Relaxed structures from a DFT study of B on Si's site next to P on Si's site in Si3N4 (P63/m)

They can include metastable forms, forms that only their symmetry keeps from distorting, and reference structures, such as a clean host or a free molecule. Many lattices were held, and may come from another functional. Learned potentials proposed many of the starting structures, and made any amorphous part.

A supercell with the defect (1 B, 48 N, 1 P and 34 Si atoms), relaxed in r2SCAN:
84
Lattice="3.8027 -6.5865 -5.8122 3.8027 6.5865 -5.8122 7.6055 0 5.8122" pbc="T T T"
N 6.249 -1.967 -9.45
N 6.574 2.181 -9.453
Si 10.033 -1.162 -8.054
Si 5.403 -1.521 -7.998
Si 7.384 2.647 -8.001
N 9.99 -0.207 -6.569
Si 7.814 -2.695 -6.544
N 6.232 -1.974 -6.541
Si 5.185 1.159 -6.538
Si 9.796 1.52 -6.55
N 6.583 2.183 -6.544
N 5.166 -4.665 -5.107
Si 3.598 -3.933 -5.094
N 3.808 -2.21 -5.071
N 8.618 -2.188 -5.084
N 11.418 -2.198 -5.088
Si 5.398 -1.522 -5.089
Si 13.012 -1.513 -5.086
Si 10.024 -1.158 -5.107
N 5.205 0.204 -5.085
N 12.804 0.212 -5.086
N 8.962 2.003 -5.093
Si 7.366 2.738 -5.085
N 4.917 4.449 -5.076
N 7.513 4.456 -5.083
B 6.224 5.342 -5.04
Si 6.009 -5.158 -3.671
Si 4.057 3.935 -3.654
N 6.199 6.298 -3.741
N 7.586 -4.408 -3.632
N 10.382 -4.404 -3.627
Si 7.802 -2.69 -3.63
N 6.211 -1.979 -3.625
N 9.994 -0.2 -3.643
Si 5.195 1.163 -3.634
Si 12.776 1.157 -3.634
Si 9.801 1.53 -3.64
N 3.809 2.199 -3.645
N 6.592 2.179 -3.628
N 11.402 2.212 -3.622
N 10.024 4.624 -3.63
N 2.403 -0.249 -3.538
N 5.166 -4.634 -2.212
Si 11.193 -3.913 -2.176
N 3.746 -2.172 -2.179
N 8.606 -2.16 -2.174
N 11.41 -2.194 -2.18
Si 5.388 -1.504 -2.176
Si 10.024 -1.15 -2.179
N 5.216 0.21 -2.181
N 12.813 0.208 -2.18
N 8.984 1.964 -2.169
Si 7.399 2.677 -2.174
N 4.832 4.391 -2.175
N 7.62 4.386 -2.166
Si 9.203 5.07 -2.168
P 2.42 -1.166 -2.119
Si 8.97 -5.424 -0.728
N 7.588 -4.38 -0.723
N 10.375 -4.403 -0.728
Si 7.786 -2.662 -0.725
N 6.183 -1.981 -0.717
N 2.393 -0.3 -0.733
N 10.02 -0.203 -0.702
Si 5.19 1.153 -0.719
Si 2.208 1.449 -0.727
Si 9.832 1.529 -0.717
N 3.79 2.167 -0.73
N 6.591 2.175 -0.721
N 11.423 2.223 -0.725
Si 11.672 3.945 -0.675
N 10.07 4.633 -0.721
N 8.609 -2.153 0.728
Si 5.32 -1.51 0.738
Si 10.035 -1.176 0.743
N 5.233 0.215 0.729
N 8.984 1.939 0.748
Si 7.397 2.669 0.734
Si 7.803 -2.661 2.171
Si 5.176 1.153 2.18
Si 9.826 1.527 2.208
N 8.675 -2.145 3.633
N 5.21 0.208 3.638
N 8.972 1.947 3.645

A supercell with the defect (1 B, 48 N, 1 P and 34 Si atoms), relaxed in HSE06:
84
Lattice="3.8027 -6.5865 -5.8122 3.8027 6.5865 -5.8122 7.6055 0 5.8122" pbc="T T T"
N 6.249 -1.969 -9.451
N 6.573 2.181 -9.454
Si 10.034 -1.16 -8.058
Si 5.404 -1.522 -7.999
Si 7.383 2.648 -8.001
N 9.991 -0.206 -6.571
Si 7.815 -2.697 -6.545
N 6.233 -1.975 -6.542
Si 5.184 1.158 -6.537
Si 9.796 1.522 -6.549
N 6.582 2.183 -6.545
N 5.167 -4.661 -5.106
Si 3.598 -3.933 -5.094
N 3.808 -2.21 -5.071
N 8.619 -2.188 -5.084
N 11.419 -2.198 -5.089
Si 5.399 -1.523 -5.09
Si 13.012 -1.515 -5.087
Si 10.025 -1.158 -5.108
N 5.205 0.203 -5.084
N 12.804 0.211 -5.085
N 8.961 2.005 -5.092
Si 7.364 2.743 -5.086
N 4.918 4.45 -5.077
N 7.51 4.46 -5.086
B 6.221 5.353 -5.052
Si 6.01 -5.157 -3.67
Si 4.06 3.935 -3.655
N 6.199 6.3 -3.746
N 7.587 -4.408 -3.631
N 10.383 -4.405 -3.628
Si 7.803 -2.691 -3.629
N 6.212 -1.978 -3.626
N 9.995 -0.2 -3.644
Si 5.195 1.163 -3.633
Si 12.775 1.156 -3.633
Si 9.801 1.531 -3.64
N 3.81 2.199 -3.645
N 6.591 2.18 -3.63
N 11.402 2.212 -3.62
N 10.023 4.623 -3.632
N 2.402 -0.251 -3.533
N 5.166 -4.633 -2.211
Si 11.193 -3.913 -2.176
N 3.745 -2.172 -2.18
N 8.607 -2.161 -2.173
N 11.411 -2.195 -2.18
Si 5.388 -1.505 -2.177
Si 10.026 -1.15 -2.179
N 5.215 0.21 -2.18
N 12.813 0.207 -2.179
N 8.984 1.964 -2.168
Si 7.398 2.678 -2.175
N 4.833 4.392 -2.175
N 7.619 4.387 -2.168
Si 9.202 5.068 -2.169
P 2.419 -1.168 -2.117
Si 8.969 -5.425 -0.727
N 7.588 -4.38 -0.722
N 10.375 -4.404 -0.728
Si 7.788 -2.662 -0.724
N 6.185 -1.98 -0.718
N 2.39 -0.305 -0.723
N 10.019 -0.204 -0.702
Si 5.191 1.152 -0.718
Si 2.209 1.448 -0.724
Si 9.832 1.53 -0.716
N 3.79 2.166 -0.73
N 6.591 2.175 -0.722
N 11.423 2.223 -0.724
Si 11.672 3.943 -0.674
N 10.069 4.631 -0.722
N 8.611 -2.154 0.729
Si 5.319 -1.512 0.737
Si 10.036 -1.176 0.745
N 5.234 0.215 0.73
N 8.985 1.939 0.75
Si 7.397 2.67 0.734
Si 7.803 -2.662 2.172
Si 5.176 1.152 2.181
Si 9.827 1.528 2.21
N 8.675 -2.145 3.634
N 5.21 0.208 3.639
N 8.973 1.945 3.648

A supercell with the defect (1 B, 48 N, 1 P and 34 Si atoms), relaxed in PBEsol:
84
Lattice="3.8027 -6.5865 -5.8122 3.8027 6.5865 -5.8122 7.6055 0 5.8122" pbc="T T T"
N 6.26 -1.98 -9.451
N 6.558 2.18 -9.453
Si 10.042 -1.146 -8.063
Si 5.411 -1.536 -7.998
Si 7.369 2.648 -8.001
N 9.993 -0.193 -6.575
Si 7.831 -2.701 -6.546
N 6.243 -1.985 -6.541
Si 5.174 1.146 -6.538
Si 9.789 1.537 -6.55
N 6.569 2.181 -6.543
N 5.156 -4.653 -5.106
Si 3.582 -3.93 -5.093
N 3.809 -2.21 -5.068
N 8.633 -2.188 -5.085
N 11.419 -2.198 -5.089
Si 5.406 -1.537 -5.089
Si 13.017 -1.528 -5.086
Si 10.034 -1.145 -5.11
N 5.199 0.19 -5.085
N 12.799 0.199 -5.086
N 8.95 2.02 -5.094
Si 7.348 2.75 -5.085
N 4.935 4.456 -5.08
N 7.505 4.467 -5.087
B 6.227 5.369 -5.062
N 6.203 6.307 -3.758
Si 6.004 -5.148 -3.672
Si 4.076 3.933 -3.659
N 7.586 -4.409 -3.631
N 10.368 -4.404 -3.625
Si 7.82 -2.693 -3.629
N 6.222 -1.989 -3.625
N 9.999 -0.187 -3.646
Si 5.187 1.15 -3.633
Si 12.765 1.145 -3.634
Si 9.793 1.546 -3.642
N 3.81 2.2 -3.648
N 6.578 2.178 -3.63
N 11.401 2.212 -3.621
N 10.03 4.612 -3.631
N 2.412 -0.236 -3.528
N 5.158 -4.625 -2.215
Si 11.179 -3.912 -2.174
N 3.748 -2.175 -2.179
N 8.62 -2.155 -2.173
N 11.412 -2.195 -2.179
Si 5.395 -1.521 -2.176
Si 10.036 -1.136 -2.179
N 5.211 0.196 -2.181
N 12.809 0.195 -2.18
N 8.973 1.974 -2.168
Si 7.382 2.681 -2.175
N 4.847 4.393 -2.177
N 7.618 4.389 -2.167
Si 9.208 5.055 -2.168
P 2.429 -1.16 -2.113
Si 8.96 -5.435 -0.728
N 7.588 -4.378 -0.721
N 10.36 -4.403 -0.727
Si 7.803 -2.661 -0.723
N 6.192 -1.994 -0.715
N 2.397 -0.302 -0.708
N 10.028 -0.19 -0.7
Si 5.183 1.139 -0.719
Si 2.202 1.456 -0.721
Si 9.825 1.544 -0.717
N 3.788 2.163 -0.732
N 6.577 2.175 -0.722
N 11.422 2.224 -0.726
Si 11.686 3.942 -0.675
N 10.077 4.621 -0.721
N 8.623 -2.145 0.73
Si 5.323 -1.527 0.738
Si 10.048 -1.16 0.748
N 5.237 0.202 0.729
Si 7.382 2.672 0.735
N 8.973 1.945 0.751
Si 7.817 -2.662 2.172
Si 5.167 1.14 2.18
Si 9.822 1.541 2.211
N 8.685 -2.142 3.634
N 5.206 0.196 3.638
N 8.962 1.949 3.651

A supercell with the defect (1 B, 48 N, 1 P and 34 Si atoms), relaxed in RPBE:
84
Lattice="3.8027 -6.5865 -5.8122 3.8027 6.5865 -5.8122 7.6055 0 5.8122" pbc="T T T"
N 6.26 -1.974 -9.451
N 6.562 2.178 -9.453
Si 10.039 -1.147 -8.061
Si 5.411 -1.532 -7.998
Si 7.372 2.645 -8.001
N 9.989 -0.195 -6.573
Si 7.828 -2.698 -6.545
N 6.243 -1.98 -6.541
Si 5.177 1.148 -6.537
Si 9.79 1.533 -6.549
N 6.574 2.177 -6.543
N 5.156 -4.658 -5.105
Si 3.585 -3.932 -5.093
N 3.809 -2.21 -5.069
N 8.629 -2.184 -5.085
N 11.419 -2.197 -5.088
Si 5.406 -1.534 -5.089
Si 13.017 -1.525 -5.086
Si 10.031 -1.147 -5.11
N 5.204 0.192 -5.085
N 12.803 0.201 -5.086
N 8.951 2.014 -5.094
Si 7.352 2.747 -5.085
N 4.929 4.458 -5.079
N 7.507 4.464 -5.087
B 6.225 5.367 -5.058
N 6.2 6.307 -3.754
Si 6.004 -5.15 -3.671
Si 4.073 3.935 -3.658
N 7.586 -4.409 -3.631
N 10.371 -4.407 -3.626
Si 7.817 -2.691 -3.629
N 6.223 -1.985 -3.626
N 9.994 -0.189 -3.645
Si 12.768 1.146 -3.633
Si 5.189 1.151 -3.633
Si 9.794 1.543 -3.641
N 3.81 2.2 -3.647
N 6.583 2.174 -3.63
N 11.401 2.212 -3.621
N 10.031 4.616 -3.631
N 2.408 -0.237 -3.533
N 5.158 -4.63 -2.214
Si 11.181 -3.913 -2.175
N 3.75 -2.177 -2.179
N 8.616 -2.152 -2.173
N 11.412 -2.195 -2.18
Si 5.396 -1.518 -2.176
Si 10.033 -1.138 -2.179
N 5.216 0.198 -2.181
N 12.813 0.197 -2.18
N 8.973 1.968 -2.168
Si 7.385 2.679 -2.175
N 4.843 4.396 -2.176
N 7.618 4.388 -2.166
Si 9.208 5.058 -2.168
P 2.426 -1.16 -2.114
Si 8.962 -5.434 -0.728
N 7.588 -4.379 -0.721
N 10.363 -4.405 -0.727
Si 7.801 -2.66 -0.724
N 6.192 -1.99 -0.715
N 2.393 -0.3 -0.708
N 10.023 -0.192 -0.702
Si 5.186 1.141 -0.719
Si 2.202 1.455 -0.722
Si 9.825 1.54 -0.717
N 3.789 2.164 -0.731
N 6.581 2.172 -0.722
N 11.422 2.223 -0.725
Si 11.683 3.943 -0.674
N 10.078 4.626 -0.721
N 8.618 -2.142 0.729
Si 5.324 -1.524 0.738
Si 10.045 -1.162 0.746
N 5.242 0.204 0.729
Si 7.384 2.67 0.735
N 8.972 1.94 0.75
Si 7.814 -2.661 2.171
Si 5.17 1.142 2.18
Si 9.821 1.539 2.21
N 8.679 -2.141 3.633
N 5.21 0.198 3.638
N 8.962 1.945 3.65
